Relaxed point defects in BaTiTeO6 (P-31c)

Each is one defect in a periodic cell, named by the atoms that it adds and removes. Nearby atoms may have rearranged, and its site needn't be the most stable one. Unless it was free, the lattice is the bulk crystal's, which may come from another functional.

O in place of one Ba atom (Ba7O49Te8Ti8, charge -3, atomic moments summing to 0.9 μB), loosely relaxed in r2SCAN:
72
Lattice="10.4658 0 0 5.2329 9.0636 0 0 0 11.4913" pbc="T T T"
Ba 7.893 4.532 0.011
Ba 13.047 4.632 0.027
Ba 10.558 9 0.029
O 14.229 7.167 0.405
O 4.701 4.408 1.637
O 10.004 4.536 1.732
O 14.388 7.592 1.666
O 4.22 1.629 1.803
O 9.359 1.758 1.809
O 1.687 2.707 1.768
O 6.857 2.821 1.808
O 9.579 7.239 1.839
O 7.307 8.984 1.809
O 7.004 6.167 1.858
O 12.105 6.279 1.939
O 7.051 0.129 2.03
Ti 10.493 2.944 2.779
Ti 5.16 3.047 2.791
Te 2.62 1.417 2.853
Te 10.514 5.97 2.941
Te 5.297 6.068 2.917
Ti 7.907 7.487 2.885
Te 7.818 1.614 2.954
Ti 12.993 7.654 3.116
O 1.014 1.654 3.901
O 3.549 2.716 3.929
O 3.239 0.009 4.007
O 8.876 2.866 3.964
O 5.59 4.547 4.045
O 11.124 4.476 3.96
O 8.946 6.156 3.994
O 8.391 0.187 4.102
O 6.297 1.945 4.069
O 6.447 7.171 4.118
O 11.385 7.24 4.11
O 14.116 6.647 4.191
Ba 5.256 0.119 5.735
Ba 7.718 4.541 5.723
Ba 2.737 4.571 5.693
Ba 5.277 8.994 5.719
O 12.063 6.356 7.411
O 4.237 1.827 7.53
O 9.535 1.753 7.537
O 6.832 2.721 7.511
O 12.078 2.841 7.506
O 4.782 4.513 7.481
O 9.883 4.511 7.455
O 6.862 6.384 7.491
O 14.69 7.33 7.505
O 9.404 7.367 7.485
O 12.545 9.052 7.461
O 2.027 0.037 7.569
Ti 10.454 6.069 8.514
Te 13.086 7.554 8.534
Te 5.278 3.032 8.601
Te 10.495 3.05 8.575
Te 7.846 7.599 8.615
Ti 7.91 1.485 8.671
Ti 2.617 1.557 8.709
Ti 5.264 6.08 8.68
O 13.99 6.175 9.519
O 8.898 2.863 9.639
O 11.032 4.567 9.645
O 11.508 7.312 9.624
O 6.253 1.793 9.724
O 11.506 1.882 9.713
O 3.716 2.839 9.72
O 5.875 4.509 9.697
O 8.862 6.333 9.665
O 6.302 7.305 9.711
O 13.63 9.009 9.667
O 8.517 9.054 9.685

O in place of one Ba atom (Ba7O49Te8Ti8, charge +3, atomic moments summing to 0.8 μB), loosely relaxed in r2SCAN:
72
Lattice="10.4658 0 0 5.2329 9.0636 0 0 0 11.4913" pbc="T T T"
O 0.265 0.445 1.193
O 10 1.436 1.732
O 4.741 4.477 1.7
O 11.955 6.287 1.71
O 4.187 7.155 1.712
O 12.587 9.038 1.722
O 1.523 0.271 1.762
O 4.132 1.732 1.782
O 6.963 2.62 1.754
O 9.85 4.566 1.828
O 6.798 6.281 1.787
O 9.345 7.291 1.754
O 12.189 2.993 1.913
Ti 5.312 3.018 2.791
Te 5.205 5.992 2.821
Te 10.409 6.122 2.829
Ti 13.106 7.428 2.79
Te 7.759 1.341 2.934
Ti 7.777 7.445 2.947
Te 2.654 1.729 2.975
Ti 10.571 3.19 2.975
O 3.059 0.06 3.741
O 8.913 2.604 3.728
O 5.878 4.525 3.875
O 3.61 6.139 3.894
O 6.14 7.261 3.949
O 11.405 7.345 3.881
O 6.284 1.721 4.007
O 3.776 2.783 4.044
O 10.973 4.675 4.027
O 8.833 6.304 3.984
O 13.684 8.98 3.957
O 1.151 1.975 4.125
Ba 10.477 0.024 5.827
Ba 7.828 4.417 5.762
Ba 13.046 4.53 5.805
Ba 10.417 9.035 5.758
O 9.92 4.528 7.447
O 7.427 9 7.45
O 4.228 1.79 7.494
O 9.364 1.86 7.458
O 6.772 2.768 7.52
O 4.648 4.482 7.496
O 12.097 6.317 7.511
O 9.472 7.243 7.467
O 14.636 7.275 7.469
O 12.485 9.043 7.472
O 11.969 2.68 7.626
O 6.857 6.306 7.647
Ti 2.712 1.462 8.611
Te 5.241 3.008 8.612
Te 10.315 3.064 8.582
Ti 5.106 5.979 8.601
Ti 10.535 6.034 8.629
Te 7.98 7.569 8.583
Te 13.083 7.588 8.568
Ti 7.814 1.467 8.663
O 11.416 1.747 9.517
O 6.317 7.267 9.546
O 14.042 6.291 9.644
O 6.196 1.76 9.707
O 3.654 2.753 9.679
O 8.82 2.824 9.703
O 5.734 4.492 9.719
O 10.998 4.469 9.692
O 8.912 6.355 9.714
O 11.536 7.302 9.689
O 8.48 9.034 9.701
O 13.655 9.038 9.662
Ba 2.655 4.583 11.413
Ba 7.8 4.607 11.435
Ba 10.536 9.02 11.461

O in place of one Ti atom (Ba8O49Te8Ti7, charge +2, atomic moments summing to 1.6 μB), loosely relaxed in r2SCAN:
72
Lattice="10.4658 0 0 5.2329 9.0636 0 0 0 11.4913" pbc="T T T"
O 2.146 0.039 1.746
O 9.814 4.688 1.735
O 9.504 7.267 1.744
O 12.472 9.018 1.665
O 4.24 1.782 1.809
O 6.846 2.715 1.823
O 1.71 2.79 1.81
O 4.693 4.592 1.796
O 6.861 6.289 1.794
O 12.075 6.267 1.759
O 4.295 7.299 1.76
O 9.401 1.786 1.927
Ti 13.136 7.443 2.803
Te 7.538 1.331 2.873
Te 2.662 1.52 2.868
O 9.836 2.64 2.878
Ti 5.163 3.123 2.939
Te 5.295 6.079 2.871
Te 10.497 6.079 2.867
Ti 7.879 7.57 2.872
O 8.874 2.706 3.824
O 8.385 0.037 3.924
O 11.12 4.612 3.918
O 3.706 6.298 3.944
O 6.259 7.331 3.948
O 11.512 7.305 3.936
O 3.186 0.068 4
O 1.109 1.61 3.996
O 3.607 2.794 3.978
O 5.851 4.603 3.983
O 8.954 6.367 3.99
O 6.197 1.766 4.081
Ba 7.871 4.631 5.831
Ba 13.076 4.559 5.798
Ba 5.195 8.991 5.824
Ba 10.422 8.958 5.836
O 4.247 1.766 7.511
O 9.464 1.809 7.505
O 6.814 2.797 7.53
O 12.033 2.767 7.514
O 4.657 4.481 7.52
O 9.909 4.505 7.528
O 6.805 6.314 7.519
O 12.049 6.351 7.525
O 9.367 7.238 7.515
O 14.61 7.262 7.511
O 7.287 9.008 7.493
O 12.529 9.049 7.517
Ti 2.61 1.501 8.576
Ti 7.86 1.52 8.616
Te 5.233 3 8.61
Te 10.468 3.021 8.616
Ti 5.188 6.016 8.619
Ti 10.459 6.038 8.645
Te 7.818 7.528 8.613
Te 13.064 7.568 8.624
O 6.249 1.796 9.716
O 11.473 1.791 9.698
O 3.671 2.722 9.704
O 8.918 2.761 9.727
O 5.74 4.49 9.727
O 11.035 4.503 9.712
O 8.834 6.331 9.732
O 14.06 6.331 9.717
O 6.261 7.263 9.713
O 11.5 7.326 9.716
O 8.34 9.019 9.706
O 13.675 9.038 9.705
Ba 5.119 0.013 11.393
Ba 2.636 4.517 11.432
Ba 7.772 4.538 11.409
Ba 5.33 9.028 11.399

O in place of one Ti atom (Ba8O49Te8Ti7, charge -2), loosely relaxed in r2SCAN:
72
Lattice="10.4658 0 0 5.2329 9.0636 0 0 0 11.4913" pbc="T T T"
Ba 5.371 0.074 0.105
Ba 8.008 4.464 0.094
Ba 5.23 9.056 0.058
Ba 12.819 4.477 0.176
O 10.258 5.071 1.134
O 12.269 6.694 1.604
O 7.53 0.219 1.738
O 3.851 1.833 1.733
O 9.415 1.871 1.683
O 11.727 2.396 1.688
O 6.694 2.765 1.724
O 4.514 4.643 1.848
O 9.56 7.476 1.813
O 6.85 6.144 1.865
O 7.181 8.927 1.921
O 4.453 7.413 1.955
O 10.465 2.781 2.266
Te 10.701 6.071 2.637
Ti 5.046 2.988 2.794
Te 7.793 1.691 2.949
Ti 7.996 7.418 2.887
Ti 13.194 7.721 2.937
Te 5.275 6.024 2.979
Te 2.454 1.348 3.057
O 11.578 4.752 3.561
O 6.074 1.663 3.825
O 9.119 6.111 3.799
O 11.528 7.433 3.837
O 3.551 2.632 4.014
O 8.504 3 3.975
O 5.64 4.446 4.022
O 8.534 8.951 3.99
O 8.38 0.213 4.06
O 3.749 6.453 4.099
O 6.438 7.025 4.155
O 1.122 1.497 4.288
Ba 13.008 4.479 5.637
Ba 7.797 4.721 5.679
Ba 10.521 9.049 5.716
Ba 5.189 8.869 5.752
O 9.507 1.699 7.547
O 6.813 2.777 7.528
O 9.872 4.454 7.492
O 12.052 6.3 7.542
O 9.348 7.268 7.496
O 12.518 8.998 7.543
O 4.249 1.775 7.561
O 12.064 2.777 7.561
O 4.637 4.506 7.584
O 6.76 6.364 7.57
O 14.609 7.265 7.626
O 7.246 9.049 7.588
Ti 7.849 1.488 8.59
Te 5.244 3.024 8.641
Te 10.469 2.988 8.601
Ti 10.414 6.011 8.592
Te 7.814 7.555 8.649
Ti 2.639 1.516 8.67
Ti 5.195 6.022 8.738
Te 13.034 7.517 8.679
O 6.241 1.774 9.706
O 11.474 1.797 9.747
O 8.902 2.742 9.693
O 5.859 4.488 9.74
O 11.001 4.49 9.675
O 8.796 6.275 9.687
O 11.426 7.31 9.706
O 8.452 9.014 9.743
O 3.685 2.782 9.757
O 14.01 6.274 9.801
O 6.262 7.315 9.78
O 13.593 9.01 9.761

O in place of one Ti atom (Ba8O49Te8Ti7, charge +1, atomic moments summing to 2.6 μB), loosely relaxed in r2SCAN:
72
Lattice="10.4658 0 0 5.2329 9.0636 0 0 0 11.4913" pbc="T T T"
O 9.838 4.721 1.64
O 12.487 9.018 1.7
O 2.091 0.071 1.792
O 4.162 1.844 1.769
O 6.801 2.668 1.764
O 4.708 4.629 1.773
O 12.103 6.28 1.751
O 6.862 6.355 1.756
O 4.309 7.345 1.806
O 9.544 7.349 1.777
O 9.378 1.736 1.895
O 1.717 2.823 1.87
Te 10.493 6.041 2.819
Ti 13.126 7.452 2.842
Te 7.611 1.372 2.868
Te 2.639 1.538 2.92
O 9.869 2.673 2.864
Ti 5.175 3.114 2.895
Te 5.324 6.099 2.869
Ti 7.926 7.599 2.874
O 8.818 2.715 3.839
O 5.901 4.599 3.931
O 11.148 4.604 3.875
O 8.949 6.3 3.948
O 8.322 0.02 3.974
O 3.293 0.059 3.965
O 6.213 1.783 4.042
O 3.649 2.812 3.988
O 3.742 6.293 3.964
O 11.522 7.204 3.973
O 6.311 7.307 3.982
O 1.17 1.63 4.103
Ba 7.872 4.623 5.798
Ba 13.045 4.565 5.777
Ba 10.479 8.938 5.802
Ba 15.628 8.998 5.782
O 4.251 1.715 7.527
O 9.479 1.808 7.512
O 6.808 2.789 7.528
O 12.048 2.774 7.524
O 4.62 4.451 7.521
O 9.915 4.508 7.52
O 6.784 6.288 7.523
O 12.024 6.371 7.518
O 9.339 7.247 7.515
O 14.599 7.254 7.517
O 7.237 8.999 7.513
O 12.538 9.056 7.519
Ti 2.601 1.482 8.573
Ti 7.872 1.523 8.62
Te 5.226 2.979 8.607
Te 10.476 3.031 8.615
Ti 5.162 5.995 8.615
Te 7.788 7.515 8.617
Te 13.052 7.567 8.626
Ti 10.441 6.049 8.656
O 6.257 1.787 9.712
O 11.469 1.803 9.709
O 3.673 2.691 9.711
O 8.916 2.783 9.718
O 5.729 4.473 9.717
O 11.046 4.518 9.705
O 8.806 6.304 9.721
O 14.019 6.303 9.711
O 6.228 7.247 9.713
O 11.47 7.358 9.705
O 8.317 8.997 9.722
O 13.68 9.034 9.704
Ba 5.122 0.065 11.43
Ba 7.752 4.514 11.448
Ba 5.34 9.028 11.433
Ba 2.629 4.482 11.454

O in place of one Ti atom (Ba8O49Te8Ti7, charge -1, atomic moments summing to 0.9 μB), loosely relaxed in r2SCAN:
72
Lattice="10.4658 0 0 5.2329 9.0636 0 0 0 11.4913" pbc="T T T"
Ba 7.9 4.478 0.036
Ba 5.234 9.039 0.027
Ba 5.348 0.058 0.098
Ba 12.908 4.504 0.112
O 10.198 4.886 1.331
O 9.444 1.937 1.627
O 11.73 2.423 1.59
O 12.218 6.625 1.649
O 7.563 0.232 1.718
O 3.853 1.844 1.709
O 6.689 2.766 1.727
O 4.523 4.637 1.843
O 9.551 7.305 1.75
O 6.843 6.138 1.865
O 4.43 7.398 1.929
O 7.236 8.922 1.858
O 10.483 2.836 2.162
Ti 5.046 2.999 2.808
Te 10.702 6.071 2.768
Ti 7.976 7.403 2.88
Ti 13.203 7.726 2.918
Te 2.479 1.337 3.011
Te 7.779 1.694 2.952
Te 5.264 6.025 2.973
O 11.529 4.717 3.667
O 6.072 1.666 3.833
O 8.532 3.003 3.947
O 9.108 6.162 3.879
O 11.538 7.456 3.87
O 8.554 8.947 3.945
O 8.391 0.214 4.041
O 3.528 2.631 3.997
O 5.638 4.454 4.023
O 1.063 1.47 4.136
O 3.733 6.452 4.079
O 6.421 7.057 4.124
Ba 2.597 4.484 5.69
Ba 7.799 4.683 5.711
Ba 5.204 8.918 5.763
Ba 10.496 9.062 5.752
O 6.809 2.774 7.539
O 9.873 4.461 7.513
O 9.366 7.275 7.514
O 9.496 1.711 7.559
O 4.242 1.79 7.567
O 12.053 2.775 7.566
O 4.656 4.514 7.575
O 12.063 6.3 7.556
O 6.782 6.37 7.564
O 14.614 7.281 7.616
O 12.507 9.005 7.557
O 7.263 9.052 7.587
Ti 7.845 1.493 8.608
Te 5.242 3.03 8.648
Te 10.465 2.991 8.619
Ti 10.425 6.011 8.6
Ti 2.632 1.52 8.681
Ti 5.207 6.038 8.707
Te 13.042 7.527 8.684
Te 7.829 7.56 8.656
O 6.236 1.789 9.728
O 8.898 2.749 9.711
O 5.837 4.501 9.744
O 11.002 4.491 9.701
O 8.811 6.285 9.703
O 11.445 7.299 9.729
O 11.472 1.796 9.755
O 3.678 2.795 9.757
O 14.032 6.291 9.797
O 6.277 7.307 9.78
O 8.454 9.022 9.752
O 13.592 9.017 9.771

O in place of one Te atom (Ba8O49Te7Ti8, charge +2), loosely relaxed in r2SCAN:
72
Lattice="10.4658 0 0 5.2329 9.0636 0 0 0 11.4913" pbc="T T T"
O 9.348 6.946 1.593
O 7.38 0.101 1.737
O 3.33 0.656 1.75
O 4.372 1.602 1.671
O 4.637 4.52 1.681
O 6.742 6.258 1.707
O 12.04 6.306 1.713
O 4.217 7.292 1.735
O 6.97 2.827 1.826
O 10.005 4.412 1.844
O 9.562 1.709 2.02
O 1.752 2.85 2.215
Ti 5.236 2.991 2.721
Te 5.153 6.013 2.803
Te 10.501 6.024 2.81
Ti 13.058 7.596 2.83
Te 7.866 1.528 2.938
Ti 7.859 7.291 2.881
O 8.556 9.052 3.034
Ti 10.426 3.077 3.129
O 2.379 2.167 3.35
O 11.353 7.406 3.812
O 6.231 1.793 3.932
O 3.497 2.924 3.87
O 5.689 4.522 3.905
O 14.079 6.309 3.915
O 6.215 7.272 3.876
O 8.331 0.021 4.029
O 8.887 6.246 3.973
O 8.837 2.732 4.137
O 11.036 4.692 4.061
O 1.327 2.164 4.354
Ba 5.272 0.019 5.766
Ba 7.658 4.537 5.832
Ba 15.601 8.942 5.831
Ba 2.668 4.57 5.859
O 2.013 0.036 7.505
O 4.215 1.814 7.496
O 6.82 2.667 7.522
O 4.788 4.484 7.489
O 11.974 6.272 7.461
O 6.788 6.408 7.503
O 14.577 7.184 7.501
O 9.357 7.322 7.482
O 12.504 8.945 7.505
O 9.477 1.672 7.596
O 11.982 2.814 7.57
O 9.747 4.417 7.562
Ti 10.347 5.992 8.537
Ti 7.821 1.41 8.635
Ti 2.609 1.561 8.615
Te 5.259 2.995 8.612
Te 13.019 7.433 8.589
Te 7.803 7.618 8.599
Te 10.411 2.97 8.666
Ti 5.243 6.013 8.68
O 3.18 0.01 9.695
O 6.19 1.715 9.701
O 3.675 2.824 9.683
O 5.875 4.475 9.699
O 10.876 4.487 9.748
O 14.038 6.208 9.686
O 8.787 6.37 9.676
O 11.48 7.142 9.685
O 6.227 7.366 9.704
O 13.533 8.901 9.738
O 11.491 1.823 9.785
O 8.876 2.611 9.792
Ba 10.279 0.062 11.42
Ba 12.977 4.462 11.426
Ba 7.975 4.569 11.439
Ba 10.576 8.844 11.384

O in place of one Te atom (Ba8O49Te7Ti8, charge +4), loosely relaxed in r2SCAN:
72
Lattice="10.4658 0 0 5.2329 9.0636 0 0 0 11.4913" pbc="T T T"
O 4.261 1.641 1.631
O 7.316 0.05 1.746
O 4.667 4.503 1.743
O 6.783 6.213 1.747
O 12.033 6.276 1.739
O 9.373 7.069 1.662
O 4.205 7.265 1.716
O 6.858 2.773 1.831
O 9.907 4.473 1.824
O 3.388 0.641 1.895
O 9.478 1.725 1.928
O 1.71 2.944 2.149
Te 5.164 6.039 2.807
Te 10.497 6.022 2.826
Te 7.824 1.487 2.907
Ti 5.261 3.061 2.91
Ti 7.867 7.278 2.892
Ti 13.057 7.563 2.852
Ti 10.34 3.08 3.029
O 3.489 0.067 3.149
O 2.302 2.204 3.25
O 3.428 2.896 3.846
O 6.209 7.363 3.825
O 6.185 1.744 3.944
O 3.641 6.297 3.931
O 11.377 7.351 3.867
O 8.336 0.006 4.004
O 5.754 4.573 3.957
O 8.865 6.274 3.997
O 8.781 2.71 4.078
O 10.95 4.647 4.056
O 1.242 2.118 4.229
Ba 13.05 4.581 5.843
Ba 10.516 9.025 5.81
Ba 15.614 8.994 5.809
Ba 7.788 4.51 5.854
O 4.22 1.788 7.5
O 6.795 2.697 7.515
O 4.719 4.485 7.489
O 12.001 6.311 7.483
O 6.829 6.358 7.515
O 14.602 7.229 7.491
O 9.393 7.285 7.523
O 7.279 9.045 7.506
O 12.513 8.974 7.51
O 9.462 1.709 7.565
O 12 2.76 7.553
O 9.836 4.425 7.563
Ti 2.615 1.512 8.609
Ti 7.818 1.451 8.614
Te 5.231 3.002 8.601
Ti 5.243 6.022 8.619
Ti 10.399 5.973 8.599
Te 13.05 7.474 8.592
Te 7.831 7.576 8.616
Te 10.439 2.955 8.658
O 1.019 1.764 9.749
O 6.201 1.766 9.705
O 3.658 2.796 9.677
O 5.822 4.486 9.68
O 10.95 4.452 9.743
O 8.816 6.325 9.699
O 14.089 6.285 9.691
O 11.535 7.119 9.719
O 6.257 7.336 9.698
O 8.44 9.038 9.704
O 13.508 8.95 9.745
O 8.892 2.636 9.762
Ba 10.655 8.878 11.32
Ba 10.275 0.02 11.395
Ba 7.883 4.497 11.422
Ba 13.065 4.541 11.413

O in place of one Te atom (Ba8O49Te7Ti8, charge -2), loosely relaxed in r2SCAN:
72
Lattice="10.4658 0 0 5.2329 9.0636 0 0 0 11.4913" pbc="T T T"
Ba 4.981 0.063 0.098
Ba 0.187 0.181 0.093
Ba 2.702 4.296 0.089
Ba 7.831 4.535 0.054
O 4.29 2.147 1.443
O 11.688 2.654 1.415
O 7.57 8.825 1.456
O 7.199 0.048 1.806
O 9.363 1.648 1.838
O 4.635 4.658 1.82
O 12.043 6.203 1.802
O 4.294 7.327 1.801
O 9.576 7.273 1.839
O 6.948 2.841 1.89
O 9.742 4.582 1.894
O 6.853 6.174 1.888
Ti 5.135 2.959 2.698
Ti 10.569 2.961 2.681
Ti 7.849 7.683 2.708
Ti 13.079 7.545 2.753
Te 7.82 1.506 2.964
Te 10.471 6.009 2.962
Te 5.257 6.068 2.956
O 2.624 1.518 3.53
O 6.181 1.693 3.933
O 11.136 4.495 3.924
O 6.222 7.4 3.932
O 14.136 6.379 3.993
O 11.553 7.206 4.006
O 13.556 9.035 4.006
O 2.955 0.195 4.1
O 1.32 1.883 4.069
O 3.589 2.468 4.085
O 8.91 2.597 4.095
O 5.661 4.576 4.084
O 8.987 6.414 4.1
Ba 7.852 4.523 5.632
Ba 10.368 0.028 5.672
Ba 13.128 4.624 5.677
Ba 10.517 8.962 5.679
O 4.276 1.751 7.458
O 9.478 1.818 7.518
O 6.843 2.784 7.535
O 12.038 2.817 7.451
O 4.672 4.476 7.513
O 9.875 4.543 7.529
O 6.838 6.271 7.531
O 12.062 6.352 7.516
O 9.39 7.307 7.522
O 14.645 7.285 7.516
O 7.231 9.008 7.458
O 12.54 9.052 7.524
Ti 2.613 1.506 8.473
Te 5.253 2.989 8.586
Te 10.481 3.062 8.585
Ti 5.202 6.015 8.641
Te 7.808 7.542 8.589
Te 13.083 7.562 8.621
Ti 7.886 1.509 8.661
Ti 10.459 6.084 8.657
O 11.497 1.817 9.627
O 3.668 2.723 9.63
O 8.366 9.049 9.635
O 6.241 1.758 9.7
O 8.936 2.791 9.72
O 5.775 4.469 9.719
O 11.069 4.533 9.691
O 8.826 6.347 9.723
O 14.027 6.264 9.685
O 6.244 7.306 9.695
O 11.492 7.385 9.694
O 13.732 9.026 9.694

O in place of one Te atom (Ba8O49Te7Ti8, charge -4), loosely relaxed in r2SCAN:
72
Lattice="10.4658 0 0 5.2329 9.0636 0 0 0 11.4913" pbc="T T T"
Ba 7.888 4.425 0.143
Ba 13.102 4.594 0.123
Ba 5.382 8.989 0.158
Ba 4.93 0.287 0.272
O 7.591 8.814 1.291
O 6.712 6.181 1.624
O 9.424 1.715 1.735
O 6.687 2.587 1.664
O 12.022 2.708 1.716
O 9.97 4.586 1.713
O 14.609 7.186 1.708
O 12.489 9 1.741
O 3.862 2.139 1.848
O 9.625 7.352 1.767
O 12.091 6.22 1.871
O 4.485 4.52 1.954
O 2.598 2.078 2.537
Te 7.813 1.478 2.75
Ti 7.855 7.799 2.739
Te 5.249 6.024 2.803
Te 10.434 6.05 2.854
Ti 10.502 2.964 2.994
Ti 13.09 7.522 2.958
Ti 5.115 2.992 3.174
O 6.124 7.39 3.748
O 8.648 2.853 3.784
O 8.839 6.223 3.849
O 8.528 0.058 3.879
O 6.306 1.583 3.911
O 5.959 4.633 3.935
O 10.972 4.63 4.007
O 3.702 6.29 4.008
O 11.448 7.304 3.989
O 8.157 8.893 4.093
O 11.258 2.154 4.321
O 4.129 2.695 4.569
Ba 0.28 0.014 5.545
Ba 4.912 0.126 5.559
Ba 2.518 4.359 5.609
Ba 7.985 4.553 5.627
O 9.506 1.747 7.521
O 6.821 2.815 7.55
O 9.979 4.457 7.517
O 6.85 6.3 7.472
O 12.128 6.27 7.55
O 9.443 7.241 7.511
O 14.657 7.348 7.516
O 7.355 9.014 7.528
O 12.44 9.038 7.541
O 4.274 1.76 7.622
O 1.631 2.726 7.582
O 4.61 4.482 7.571
Ti 7.862 1.494 8.59
Te 10.501 2.974 8.626
Ti 10.509 6.012 8.648
Ti 5.21 6.056 8.566
Te 7.874 7.493 8.594
Te 13.075 7.568 8.609
Ti 2.665 1.465 8.693
Te 5.262 3.03 8.666
O 1.012 1.729 9.733
O 6.278 1.806 9.745
O 8.924 2.769 9.693
O 5.819 4.533 9.723
O 11.076 4.462 9.722
O 8.827 6.218 9.672
O 14.079 6.32 9.691
O 6.288 7.305 9.654
O 11.502 7.315 9.71
O 8.473 8.96 9.698
O 13.701 9.035 9.678
O 3.708 2.737 9.801

O in place of one Te atom (Ba8O49Te7Ti8, charge -6), loosely relaxed in r2SCAN:
72
Lattice="10.4658 0 0 5.2329 9.0636 0 0 0 11.4913" pbc="T T T"
Ba 7.819 4.455 0.142
Ba 2.654 4.531 0.177
Ba 5.455 9.043 0.163
Ba 4.979 0.194 0.291
O 11.448 2.924 1.006
O 7.519 8.968 1.474
O 6.708 6.276 1.593
O 14.544 7.099 1.598
O 11.92 6.253 1.806
O 12.523 9.046 1.796
O 9.572 1.492 1.866
O 4.409 1.867 1.93
O 7.06 2.705 1.85
O 4.616 4.436 1.857
O 9.685 4.664 1.862
O 9.498 7.411 1.885
Ti 10.719 3.013 2.641
Te 5.227 5.995 2.742
Te 7.993 1.436 2.904
Te 10.331 6.09 2.941
Ti 13.043 7.475 2.872
Ti 7.753 7.891 2.855
Ti 5.225 2.867 3.1
O 1.979 2.587 3.303
O 5.967 7.459 3.674
O 6.006 4.735 3.916
O 3.626 6.169 3.875
O 13.791 8.94 3.937
O 8.974 2.654 3.962
O 10.976 4.671 3.975
O 8.806 6.342 4.034
O 11.426 7.346 3.978
O 6.521 1.619 4.068
O 7.957 8.918 4.294
O 11.514 2.229 4.376
O 4.345 2.663 4.65
Ba 2.586 4.226 5.444
Ba 0.289 0.102 5.483
Ba 4.902 0.179 5.478
Ba 7.961 4.376 5.518
O 9.476 1.776 7.485
O 1.619 2.722 7.544
O 6.792 2.79 7.549
O 9.941 4.475 7.48
O 6.874 6.248 7.474
O 12.138 6.283 7.496
O 9.45 7.288 7.518
O 14.69 7.351 7.487
O 7.311 8.982 7.54
O 12.455 9.043 7.521
O 4.259 1.705 7.631
O 4.592 4.45 7.558
Ti 5.21 6.023 8.525
Ti 7.858 1.497 8.592
Te 10.489 2.997 8.585
Ti 10.527 6.024 8.578
Te 7.868 7.471 8.594
Te 13.095 7.564 8.57
Ti 2.621 1.443 8.681
Te 5.231 2.997 8.658
O 11.421 1.692 9.65
O 11.113 4.476 9.645
O 14.075 6.301 9.641
O 13.72 9.034 9.649
O 6.266 1.788 9.745
O 8.909 2.801 9.659
O 5.789 4.501 9.707
O 8.856 6.218 9.661
O 6.287 7.245 9.655
O 11.523 7.316 9.667
O 8.407 8.947 9.726
O 3.67 2.719 9.778

O in place of one Te atom (Ba8O49Te7Ti8, charge +3, atomic moments summing to 0.9 μB), loosely relaxed in r2SCAN:
72
Lattice="10.4658 0 0 5.2329 9.0636 0 0 0 11.4913" pbc="T T T"
O 4.275 1.666 1.55
O 9.374 7.025 1.603
O 7.339 0.107 1.745
O 3.34 0.694 1.691
O 4.587 4.523 1.749
O 6.748 6.169 1.712
O 12.056 6.311 1.729
O 14.68 7.315 1.727
O 6.868 2.826 1.842
O 9.98 4.451 1.839
O 9.501 1.758 1.987
O 1.706 2.785 2.217
Te 5.128 6.047 2.801
Te 10.514 6.036 2.808
Ti 7.85 7.231 2.806
Ti 13.052 7.617 2.848
O 3.333 0.074 2.924
Te 7.829 1.539 2.928
Ti 5.24 3.069 2.866
Ti 10.375 3.101 3.125
O 2.31 2.144 3.388
O 6.22 7.341 3.803
O 11.339 7.423 3.817
O 6.173 1.772 3.935
O 3.442 2.882 3.887
O 5.707 4.577 3.946
O 8.863 6.248 3.939
O 14.086 6.342 3.937
O 8.321 0.049 4.026
O 8.771 2.772 4.109
O 11.028 4.697 4.056
O 11.718 2.177 4.38
Ba 10.545 9.056 5.84
Ba 2.671 4.565 5.886
Ba 7.699 4.558 5.886
Ba 15.61 8.915 5.858
O 2.035 0.037 7.523
O 4.233 1.811 7.493
O 6.841 2.639 7.503
O 4.824 4.479 7.473
O 11.974 6.265 7.459
O 6.799 6.427 7.505
O 14.587 7.155 7.499
O 9.37 7.307 7.499
O 12.542 8.92 7.505
O 9.507 1.648 7.603
O 12.005 2.808 7.586
O 9.768 4.392 7.569
Ti 10.351 5.967 8.544
Ti 7.841 1.39 8.619
Ti 2.638 1.558 8.628
Te 5.284 2.993 8.598
Te 13.038 7.402 8.594
Te 7.818 7.619 8.618
Te 10.434 2.948 8.677
Ti 5.27 6.008 8.68
O 3.215 0.007 9.71
O 6.221 1.724 9.694
O 3.708 2.829 9.68
O 5.911 4.469 9.679
O 3.601 6.191 9.691
O 8.794 6.356 9.687
O 11.51 7.075 9.698
O 6.241 7.367 9.715
O 1.062 1.822 9.804
O 8.903 2.559 9.8
O 10.862 4.465 9.767
O 13.501 8.877 9.756
Ba 10.68 8.834 11.29
Ba 10.256 0.084 11.388
Ba 7.984 4.497 11.395
Ba 12.976 4.465 11.407
